Relaxed crystal structures

AgSbS2 (C2/c), relaxed in HSE06:
{"group": "C2/c", "cell": {"a": 12.928, "b": 4.68, "c": 13.287, "beta": 98.21}, "sites": [["Ag", "4a", 0, 0, 0], ["Ag", "4e", 0, 0.4876, 0.25], ["Sb", "8f", 0.2434, 0.0276, 0.8707], ["S", "8f", 0.1096, 0.2975, 0.4126], ["S", "8f", 0.1466, 0.1631, 0.7005]]}

TlSbS2 (C2/c), relaxed in HSE06:
{"group": "C2/c", "cell": {"a": 9.159, "b": 8.942, "c": 6.913, "beta": 121.69}, "sites": [["Tl", "4e", 0, 0.6284, 0.25], ["Sb", "4e", 0, 0.0919, 0.25], ["S", "8f", 0.1935, 0.9218, 0.2182]]}

NaSbS2 (P4122), relaxed in HSE06:
{"group": "P4_122", "cell": {"a": 5.881, "c": 11.302}, "sites": [["Na", "4c", 0.747, 0.747, 0.375], ["Sb", "4c", 0.2179, 0.2179, 0.375], ["S", "8d", 0.8041, 0.2451, 0.38]]}

NaSbS2 (Cc), relaxed in r2SCAN:
{"group": "Cc", "cell": {"a": 13.051, "b": 5.909, "c": 5.785, "beta": 114.46}, "sites": [["Na", "4a", 0.238, 0.2553, 0.699], ["Sb", "4a", 0.0161, 0.2264, 0.0067], ["S", "4a", 0.9859, 0.1903, 0.4127], ["S", "4a", 0.2149, 0.2432, 0.1776]]}

TlSbS2 (P4122), relaxed in HSE06:
{"group": "P4_122", "cell": {"a": 6.48, "c": 11.794}, "sites": [["Tl", "4c", 0.7251, 0.7251, 0.375], ["Sb", "4c", 0.1848, 0.1848, 0.375], ["S", "8d", 0.812, 0.2088, 0.3891]]}

LiSbS2 (P21/m), relaxed in r2SCAN:
{"group": "P2_1/m", "cell": {"a": 4.51, "b": 3.848, "c": 10.891, "beta": 89.5}, "sites": [["Li", "2e", 0.7449, 0.25, 0.0246], ["Sb", "2e", 0.2702, 0.25, 0.3282], ["S", "2e", 0.2427, 0.25, 0.1077], ["S", "2e", 0.3684, 0.25, 0.6517]]}

NaSbS2 (Pc), relaxed in HSE06:
{"group": "Pc", "cell": {"a": 5.994, "b": 5.863, "c": 11.503, "beta": 87.79}, "sites": [["Na", "2a", 0.445, 0.4685, 0.984], ["Na", "2a", 0.4464, 1.012, 0.228], ["Sb", "2a", 0.0136, -0.0371, -0.0127], ["Sb", "2a", -0.0095, 0.5458, 0.2533], ["S", "2a", 0.9406, 0.383, 0.9708], ["S", "2a", 0.9425, 0.9609, 0.2048], ["S", "2a", 0.407, 0.9715, 0.9793], ["S", "2a", 0.3824, 0.5143, 0.2351]]}
